Relaxed structures: amorphous Ge50Si14Se21Te15

A learned potential made each cell by melting and quenching, and DFT then relaxed it at 0 K.

A cell of the glass, with its volume free (50 Ge, 21 Se, 14 Si and 15 Te atoms), relaxed in r2SCAN+rVV10:
100
Lattice="13.8564 0 0 0 13.8564 0 0 0 13.8564" pbc="T T T"
Ge 2.405 13.587 0.03
Se 8.435 4.432 0.086
Te 3.489 7.368 0.31
Ge 13.664 3.95 0.386
Ge 1.215 11.43 0.777
Ge 6.139 12.582 1.13
Ge 10.113 1.457 1.155
Ge 12.574 1.93 1.287
Te 7.981 7.303 1.308
Si 3.295 3.425 1.561
Ge 8.646 9.735 1.797
Ge 2.424 1.217 1.922
Se 1.517 4.87 1.89
Se 12.671 8.403 2.051
Te 4.905 10.446 2.171
Si 6.413 2.396 2.3
Ge 11.029 6.409 2.297
Ge 11.797 12.127 2.265
Se 9.651 13.216 2.348
Ge 10.933 9.901 2.786
Te 8.864 2.849 3.041
Ge 5.974 0.217 3.102
Ge 0.264 1.346 3.074
Se 4.934 3.977 3.133
Ge 1.091 11.053 3.263
Si 3.636 0.008 3.56
Se 12.318 4.789 3.708
Ge 7.053 10.13 3.698
Ge 13.488 12.967 3.852
Te 2.47 7.521 4.162
Ge 3.318 11.528 4.179
Ge 0.068 8.917 4.279
Ge 9.866 0.759 4.586
Se 8.604 5.493 4.746
Se 6.276 8.165 4.843
Ge 0.808 2.825 4.98
Ge 7.434 0.059 5.123
Se 10.806 10.063 5.183
Ge 10.82 4.93 5.518
Se 7.363 11.523 5.717
Te 3.087 1.222 5.752
Ge 1.394 5.542 5.85
Si 7.989 7.234 6.069
Ge 3.207 9.255 6.123
Se 12.718 13.301 6.167
Si 12.997 1.746 6.434
Si 10.02 8.33 6.48
Se 3.616 4.849 6.601
Ge 2.985 12.4 6.621
Se 10.854 2.826 6.681
Se 6.997 2.887 6.768
Se 11.413 6.605 7.11
Ge 5.441 12.12 7.224
Si 6.574 0.555 7.454
Te 0.629 9.183 7.477
Ge 4.668 7.903 7.826
Si 6.894 6.818 8.135
Se 9.772 9.596 8.351
Ge 0.954 6.695 8.47
Ge 6.71 4.289 8.615
Ge 5.197 10.176 8.743
Te 8.787 13.779 8.673
Ge 2.657 4.515 8.807
Te 13.503 2.324 8.855
Ge 2.903 13.347 8.924
Ge 4.879 0.988 9.189
Si 8.26 8.259 9.523
Te 12.981 12.061 9.816
Ge 0.815 0.258 9.902
Se 4.783 3.381 9.874
Te 3.217 7.101 9.877
Ge 1.098 10.143 9.896
Ge 3.364 11.185 10.037
Se 8.402 3.383 10.342
Si 7.021 10.091 10.28
Si 7.861 12.298 10.533
Te 13.58 6.628 10.821
Te 9.897 7.129 11.093
Ge 6.008 13.789 11.129
Se 11.296 1.495 11.605
Se 6.008 6.208 11.588
Ge 8.189 5.366 11.795
Ge 0.083 9.012 11.892
Ge 11.588 10.771 11.932
Ge 7.466 1.705 11.971
Te 1.102 3.529 12.02
Ge 1.102 0.947 12.217
Ge 4.083 10.831 12.338
Si 9.45 12.273 12.304
Si 6.3 9.936 12.473
Si 9.512 0.723 12.763
Ge 4.631 13.079 13.095
Ge 12.813 0.48 13.214
Se 4.271 3.658 13.33
Ge 2.214 9.515 13.296
Ge 5.983 7.793 13.446
Te 11.905 5.728 13.7
Ge 6.494 2.976 13.821
Ge 7.863 11.241 13.83
Ge 12.726 11.962 13.834

A cell of the glass, with its volume free (50 Ge, 21 Se, 14 Si and 15 Te atoms), relaxed in r2SCAN+rVV10:
100
Lattice="13.8445 0 0 0 13.8445 0 0 0 13.8445" pbc="T T T"
Ge 3.494 10.378 0.129
Se 10.651 0.01 0.342
Ge 11.937 2.172 0.303
Ge 9.259 6 0.285
Ge 11.684 7.374 0.408
Se 2.485 8.224 0.481
Se 6.833 5.788 0.645
Si 1.765 11.991 0.711
Se 4.752 0.724 0.868
Ge 0.965 3.606 0.858
Se 3.309 4.382 0.942
Se 10.565 9.515 1.053
Te 9.772 3.535 1.406
Te 5.674 10.288 1.604
Si 2.977 13.625 1.917
Ge 1.163 8.828 2.395
Se 0.578 11.169 2.471
Ge 12.959 7.46 2.632
Se 8.291 13.486 2.69
Te 1.466 1.649 2.905
Ge 12.65 1.779 2.859
Te 0.652 5.387 3.246
Te 4.335 6.558 3.434
Si 10.475 4.372 3.816
Se 8.927 6.168 3.932
Se 8.884 9.964 3.868
Ge 4.439 10.372 3.923
Ge 4.079 12.765 3.93
Se 11.999 13.566 3.953
Ge 2.829 8.527 4.165
Si 9.836 0.257 4.296
Ge 6.564 13.156 4.34
Ge 12.766 3.816 4.493
Si 9.503 2.523 4.894
Se 7.279 3.051 4.911
Ge 6.338 7.506 4.852
Ge 12.304 8.192 4.967
Ge 9.807 8.11 5.132
Te 3.723 3.172 5.395
Ge 7.481 11.126 5.421
Se 12.89 10.438 5.474
Ge 6.745 1.042 6.088
Ge 5.605 9.765 6.187
Ge 3.372 13.093 6.269
Si 2.156 8.051 6.427
Ge 13.799 6.978 6.512
Te 9.576 12.613 6.553
Ge 13.571 4.544 6.806
Te 0.887 13.511 6.832
Ge 4.518 1.279 6.927
Se 5.894 6.108 6.858
Si 10.028 2.542 7.126
Ge 2.166 4.209 7.171
Ge 3.492 6.306 7.43
Te 9.275 8.359 7.663
Ge 4.077 11.177 7.654
Se 12.065 1.78 7.822
Se 9.962 4.724 7.769
Ge 8.435 0.918 7.903
Ge 13.479 10.615 7.884
Ge 6.652 8.229 8.016
Ge 2.06 9.821 8.038
Ge 11.897 12.765 8.227
Te 6.79 3.461 8.893
Ge 12.171 4.126 8.904
Te 12.682 7.965 8.855
Se 7.256 11.215 9.214
Ge 4.664 1.938 9.253
Ge 2.048 13.583 9.325
Ge 2.614 3.271 9.407
Ge 3.826 6.703 9.818
Ge 4.998 11.747 9.965
Ge 2.586 8.743 10.204
Ge 9.062 0.941 10.283
Te 0.584 1.833 10.289
Ge 6.165 7.232 10.26
Ge 10.631 12.869 10.416
Se 0.942 11.81 10.662
Ge 5.081 0.216 10.94
Ge 7.141 5.064 10.92
Si 0.47 7.849 10.871
Si 8.783 11.382 10.926
Si 2.891 4.913 11.093
Se 9.76 9.328 11.256
Te 9.72 5.358 11.401
Ge 4.199 10.027 11.597
Ge 10.241 2.684 11.745
Si 7.32 0.319 11.853
Te 0.537 5.51 11.886
Se 5.999 8.574 12.203
Si 11.701 12.595 12.598
Ge 3.591 1.248 12.653
Ge 0.32 12.869 12.737
Si 4.017 3.657 12.772
Te 13.443 9.225 12.843
Si 11.129 10.286 12.848
Se 7.673 12.088 12.818
Ge 1.107 1.414 12.906
Ge 6.398 4.013 12.982
Ge 8.108 2.232 13.115

A cell of the glass, with its volume free (50 Ge, 21 Se, 14 Si and 15 Te atoms), relaxed in r2SCAN+rVV10:
100
Lattice="13.8156 0 0 0 13.8156 0 0 0 13.8156" pbc="T T T"
Si 13.608 4.913 0.024
Ge 8.751 6.386 0.148
Ge 3.261 0.329 0.235
Si 5.732 3.41 0.375
Ge 2.047 5.588 0.759
Se 12.301 8.153 0.828
Ge 7.598 11.333 0.818
Ge 5.149 8.429 0.877
Ge 7.545 13.793 0.857
Ge 5.244 10.912 1.256
Se 12.258 4.56 1.885
Se 10.755 13.536 2.346
Si 11.602 6.698 2.444
Ge 9.204 6.693 2.509
Se 13.224 10.975 2.541
Ge 2.305 13.453 2.453
Ge 5.024 3.449 2.656
Ge 9.186 10.675 2.678
Se 2.621 3.035 2.789
Se 0.272 0.825 2.876
Se 2.357 9.186 2.956
Ge 5.764 7.781 3.148
Ge 2.342 5.398 3.216
Ge 7.843 0.678 3.273
Si 8.018 8.602 3.331
Si 1.519 11.277 3.31
Si 12.617 12.977 3.438
Si 5.298 11.708 3.617
Ge 10.102 1.697 3.735
Te 8.209 4.645 3.786
Ge 4.865 5.593 3.835
Si 5.737 1.634 4.02
Ge 7.653 12.137 4.028
Ge 4.079 13.723 4.096
Ge 4.396 9.57 4.169
Se 12.573 7.348 4.405
Ge 0.212 5.448 4.608
Se 12.75 3.554 5.247
Ge 8.62 8.075 5.596
Se 1.703 11.409 5.633
Se 12.3 12.683 5.677
Ge 10.485 0.445 5.951
Se 10.254 9.726 5.952
Si 2.874 13.362 6.141
Se 5.312 2.394 6.206
Ge 4.854 4.872 6.235
Ge 9.186 5.602 6.172
Se 1.384 1.257 6.337
Te 4.026 8.19 6.473
Te 8.247 12.693 6.568
Se 1.082 6.395 6.698
Ge 6.646 8.165 7.178
Se 6.826 5.691 7.44
Te 8.933 2.871 7.561
Ge 12.724 3.481 7.729
Ge 2.681 4.692 7.68
Te 4.583 12.596 7.805
Ge 6.883 1.019 7.893
Ge 12.673 6.101 7.97
Ge 11.473 9.04 7.992
Ge 11.108 1.452 8.228
Ge 1.315 2.66 8.296
Te 11.024 11.786 8.9
Si 3.634 8.35 9.014
Ge 13.749 12.147 9.025
Ge 9.542 4.989 9.258
Ge 0.349 9.485 9.346
Ge 2.621 6.245 9.633
Ge 5.991 8.454 9.558
Te 9.516 8.083 9.656
Se 2.663 10.066 10.023
Te 5.437 3.12 10.051
Se 0.189 6.775 10.128
Ge 2.307 1.312 10.191
Te 13.569 0.617 10.285
Te 6.594 10.825 10.413
Ge 3.892 13.177 10.389
Te 8.182 0.287 10.708
Se 11.348 3.982 10.733
Ge 7.552 4.557 10.826
Si 5.735 0.863 11.232
Ge 6.232 6.649 11.188
Si 11.244 11.362 11.393
Ge 3.913 5.983 11.685
Si 9.986 9.414 11.735
Te 13.68 10.761 11.719
Ge 12.298 5.777 11.938
Ge 2.302 2.128 12.549
Ge 7.854 10.038 12.567
Ge 10.771 7.472 12.913
Se 11.148 13.118 12.896
Si 9.167 0.597 13.04
Te 13.621 2.492 13.166
Ge 7.909 4.151 13.247
Ge 6.951 7.85 13.16
Te 3.564 11.681 13.161
Ge 3.598 4.136 13.262
Te 2.87 7.874 13.353
Ge 5.601 1.07 13.667
Se 9.776 2.7 13.775

A cell of the glass, with its volume free (50 Ge, 21 Se, 14 Si and 15 Te atoms), relaxed in r2SCAN+rVV10:
100
Lattice="13.818 0 0 0 13.818 0 0 0 13.818" pbc="T T T"
Te 2.284 3.024 0.148
Ge 6.953 0.814 0.219
Ge 12.44 7.64 0.176
Si 4.592 4.038 0.285
Te 0.865 6.275 0.304
Si 5.186 7.538 0.309
Ge 3.23 0.518 0.419
Ge 3.39 8.985 0.866
Te 10.972 11.365 0.939
Ge 11.944 4.032 0.955
Ge 4.315 11.347 1.247
Ge 1.225 13.164 1.45
Ge 10.512 2.193 1.735
Ge 0.235 3.169 1.968
Ge 11.56 6.41 2.084
Te 5.167 0.603 2.248
Se 6.196 6.628 2.217
Ge 2.173 7.503 2.409
Te 8.722 3.923 2.524
Te 9.411 7.937 2.455
Ge 5.032 4.497 2.618
Si 0.13 0.95 2.896
Se 6.159 10.242 2.96
Te 2.42 11.654 3.158
Si 10.59 12.534 3.168
Ge 11.591 0.873 3.5
Se 8.38 12.979 3.512
Ge 2.861 5.413 3.552
Te 0.342 8.747 3.773
Ge 0.602 4.561 3.948
Si 12.985 6.509 3.999
Ge 6.533 2.924 4.102
Ge 4.957 8.439 4.183
Ge 9.77 9.385 4.579
Ge 7.75 10.934 4.645
Se 11.451 11.09 4.708
Ge 9.774 4.328 4.927
Ge 1.352 0.804 4.989
Si 10.785 2.116 5.468
Ge 3.691 0.031 5.653
Ge 11.327 6.198 5.689
Ge 0.692 2.999 5.825
Te 7.413 4.772 5.84
Te 3.701 5.966 6
Se 6.653 8.19 6.057
Se 3.63 10.031 6.068
Se 13.53 13.256 6.072
Se 4.516 2.346 6.174
Se 8.955 1.041 6.328
Se 10.324 8.187 6.568
Se 6.906 11.778 6.76
Ge 2.711 3.687 7.009
Ge 12.484 2.614 7.106
Si 5.659 9.9 7.155
Ge 2.567 8.142 7.269
Ge 0.253 9.422 7.36
Ge 11.946 4.902 7.695
Ge 0.943 11.997 7.775
Se 3.166 12.994 8.136
Ge 8.94 2.301 8.388
Te 9.59 4.907 8.796
Se 5.629 6.043 8.861
Se 13.743 6.068 8.861
Te 11.405 11.513 9.064
Te 6.506 2.252 9.209
Si 4.057 7.707 9.225
Ge 12.522 1.586 9.324
Se 2.788 3.349 9.378
Se 5.209 9.724 9.425
Se 0.78 9.306 9.732
Ge 13.505 13.169 9.703
Ge 10.879 7.599 9.875
Ge 10.192 1.135 10.116
Si 1.252 4.828 10.291
Se 8.845 8.919 10.361
Ge 9.213 12.561 10.457
Ge 2.337 13.807 10.452
Ge 12.378 9.507 10.589
Si 6.411 5.759 11.021
Ge 13.335 3.195 11.073
Ge 2.755 6.785 11.133
Si 7.252 3.538 11.269
Si 7.751 7.55 11.786
Ge 9.507 2.774 11.855
Ge 4.356 0.728 11.955
Te 2.682 11.492 12.032
Si 12.806 13.289 12.02
Ge 11.123 6.571 12.138
Ge 11.482 4.194 12.332
Te 6.269 12.768 12.334
Ge 4.57 5.857 12.556
Se 13.771 1.429 12.735
Ge 1.874 8.468 12.742
Ge 10.463 12.952 12.658
Si 5.815 2.517 12.817
Ge 13.463 9.595 12.918
Se 6.535 9.039 13.048
Se 8.994 6.348 13.29
Ge 0.389 11.87 13.333
Ge 9.392 1.116 13.69

A cell of the glass, with its volume free (50 Ge, 21 Se, 14 Si and 15 Te atoms), relaxed in r2SCAN+rVV10:
100
Lattice="13.9106 0 0 0 13.9106 0 0 0 13.9106" pbc="T T T"
Si 7.954 4.198 0.218
Ge 9.713 11.49 0.366
Ge 3.555 3.712 0.483
Ge 1.579 11.927 0.496
Ge 3.775 7.792 0.637
Se 12.919 6.384 0.71
Ge 10.215 8.99 0.693
Si 1.558 0.334 0.805
Ge 7.516 12.453 0.792
Ge 3.764 1.156 0.922
Ge 11.441 13.214 0.99
Se 6.849 2.328 1.054
Ge 8.028 8.124 1.242
Te 13.174 11.099 1.249
Ge 4.81 9.742 1.759
Ge 8.172 5.813 1.992
Si 11.524 7.546 2.132
Ge 3.251 11.507 2.335
Ge 0.614 8.846 2.377
Te 10.388 1.338 2.531
Te 2.396 6.57 2.518
Se 0.278 0.751 2.699
Si 4.461 13.635 2.775
Si 7.923 1.486 3.023
Ge 6.835 13.209 2.997
Se 10.333 5.81 3.07
Te 6.851 9.248 3.307
Te 6.327 5.353 3.737
Se 12.718 8.254 3.921
Ge 3.702 8.296 4.107
Te 1.825 10.348 4.262
Si 1.588 1.544 4.402
Se 1.909 3.846 4.447
Te 10.14 11.756 4.417
Si 3.643 0.464 4.82
Ge 7.286 3.107 4.912
Ge 7.558 11.757 4.896
Se 4.848 2.24 5.747
Se 11.819 1.792 5.794
Se 8.683 8.344 5.977
Se 3.661 12.486 6.09
Se 7.986 0.154 6.258
Ge 0.211 1.533 6.349
Se 12.928 5.218 6.325
Ge 10.547 9.879 6.328
Si 3.621 7.521 6.428
Si 0.892 3.876 6.536
Te 13.406 11.05 6.832
Ge 7.509 10.125 7.037
Se 9.436 4.368 7.053
Se 4.738 9.45 7.106
Si 11.57 3.586 7.192
Te 4.838 5.446 7.192
Ge 6.398 1.42 7.546
Se 1.649 7.355 7.572
Ge 0.385 13.412 7.705
Ge 10.041 13.881 7.775
Ge 2.392 5.092 8.084
Ge 9.637 11.382 8.282
Ge 2.822 13.127 8.333
Ge 8.057 3.161 8.733
Te 12.39 7.252 9.071
Ge 12.015 11.347 9.122
Ge 5.098 13.898 9.181
Se 12.339 3.033 9.277
Se 7.591 7.263 9.469
Ge 4.458 9.562 9.496
Te 2.078 10.783 9.503
Se 12.717 13.648 9.47
Te 8.924 1.087 10.028
Ge 5.899 11.599 10.139
Ge 8.321 10.849 10.305
Ge 8.034 5.096 10.445
Ge 12.352 5.061 10.532
Ge 2.74 5.214 10.547
Te 1.67 1.114 10.713
Ge 3.7 7.521 10.954
Ge 4.29 1.425 11.054
Si 8.391 8.613 11.152
Si 12.404 8.392 11.318
Se 12.933 10.574 11.26
Si 0.593 5.219 11.728
Ge 10.178 5.422 11.736
Ge 4.268 3.704 11.906
Se 9.666 12.059 11.9
Ge 2.403 11.014 12.239
Ge 6.448 4.825 12.313
Ge 10.339 7.886 12.349
Ge 4.684 11.86 12.259
Te 12.015 0.639 12.669
Ge 5.303 6.959 12.735
Ge 0.148 7.386 12.723
Ge 2.302 8.603 12.713
Si 0.488 1.332 12.942
Ge 5.056 0.217 12.983
Ge 6.947 8.674 13.044
Ge 7.568 0.557 13.148
Se 10.045 3.682 13.381
Te 0.798 3.72 13.839
Ge 6.038 10.735 13.846

A cell of the glass, with its volume free (50 Ge, 21 Se, 14 Si and 15 Te atoms), relaxed in r2SCAN+rVV10:
100
Lattice="13.7179 0 0 0 13.7179 0 0 0 13.7179" pbc="T T T"
Ge 5.818 4.722 0.253
Ge 0.815 8.25 0.571
Ge 7.241 6.776 0.761
Ge 13.264 1.575 0.902
Ge 10.866 9.759 0.921
Ge 4.211 10.398 0.871
Ge 13.272 10.363 1.007
Se 1.898 0.8 1.204
Ge 5.43 1.094 1.233
Ge 12.931 6.421 1.239
Se 7.967 0.668 1.315
Si 7.776 12.094 1.437
Si 10.771 7.454 1.574
Se 11.667 0.206 2.06
Ge 13.325 3.85 2.068
Ge 2.634 8.926 2.11
Se 2.126 4.123 2.373
Te 5.791 3.469 2.548
Se 9.636 11.219 2.502
Ge 5.594 11.609 2.492
Te 10.193 3.768 2.723
Se 7.571 6.544 3.166
Se 4.008 7.222 3.172
Ge 13.688 11.479 3.152
Ge 1.652 13.415 3.3
Se 6.347 9.591 3.625
Si 9.72 7.255 3.665
Si 2.27 5.909 3.91
Ge 0.053 6.904 3.938
Ge 4.13 12.972 3.976
Ge 11.013 1.386 4.137
Ge 1.738 10.064 4.082
Ge 3.433 2.786 4.196
Ge 12.985 2.894 4.344
Ge 8.518 2.335 4.55
Si 10.496 5.3 4.779
Si 12.185 10.572 4.925
Se 7.693 12.87 4.941
Ge 10.025 9.325 4.993
Se 1.139 1.346 5.103
Ge 7.852 10.541 5.283
Ge 3.587 10.967 5.336
Ge 12.774 5.134 5.399
Ge 0.129 8.845 5.482
Se 3.295 4.822 5.635
Ge 4.817 8.738 5.655
Se 5.925 2.268 5.925
Se 11.732 12.59 5.933
Ge 5.549 13.583 5.964
Te 9.096 4.114 6.477
Se 6.349 6.319 6.909
Ge 9.222 0.567 7.403
Te 10.308 8.286 7.409
Te 6.567 10.094 7.553
Te 2.486 11.882 7.612
Ge 13.513 5.551 7.711
Ge 1.428 0.755 7.754
Se 11.561 1.694 7.788
Ge 0.231 8.029 7.863
Ge 7.805 7.848 8.046
Te 2.856 8.072 8.028
Ge 12.852 13.312 8.02
Ge 5.876 2.683 8.28
Ge 1.546 3.821 8.268
Ge 4.981 12.865 8.43
Ge 5.469 5.087 8.769
Se 9.321 12.152 8.787
Se 11.379 5.356 9.003
Se 4.077 1.373 9.106
Ge 3.075 5.695 9.195
Te 8.072 1.978 9.469
Si 11.346 12.4 9.71
Ge 11.299 2.827 10.06
Ge 0.125 3.156 10.218
Ge 13.221 8.596 10.277
Si 7.589 7.409 10.405
Se 7.084 5.221 10.59
Si 11.649 6.841 10.811
Te 1.404 0.937 10.987
Si 12.009 10.583 11.027
Te 5.44 8.734 11.057
Ge 3.312 6.957 11.337
Se 11.004 0.244 11.432
Te 2.066 10.905 11.393
Si 9.607 7.764 11.613
Te 6.215 12.469 11.697
Si 1.387 8.431 11.887
Ge 7.772 1.041 12.214
Se 0.54 4.489 12.205
Ge 10.012 10.015 12.312
Ge 13.168 0.252 12.522
Te 5.429 2.48 12.509
Ge 13.51 11.553 12.625
Si 12.328 5.579 12.668
Te 10.148 4.21 12.837
Ge 7.76 10.857 13.1
Ge 3.679 12.414 13.15
Te 3.46 5.831 13.632
Si 9.437 6.547 13.604
Ge 6.117 9.004 13.687
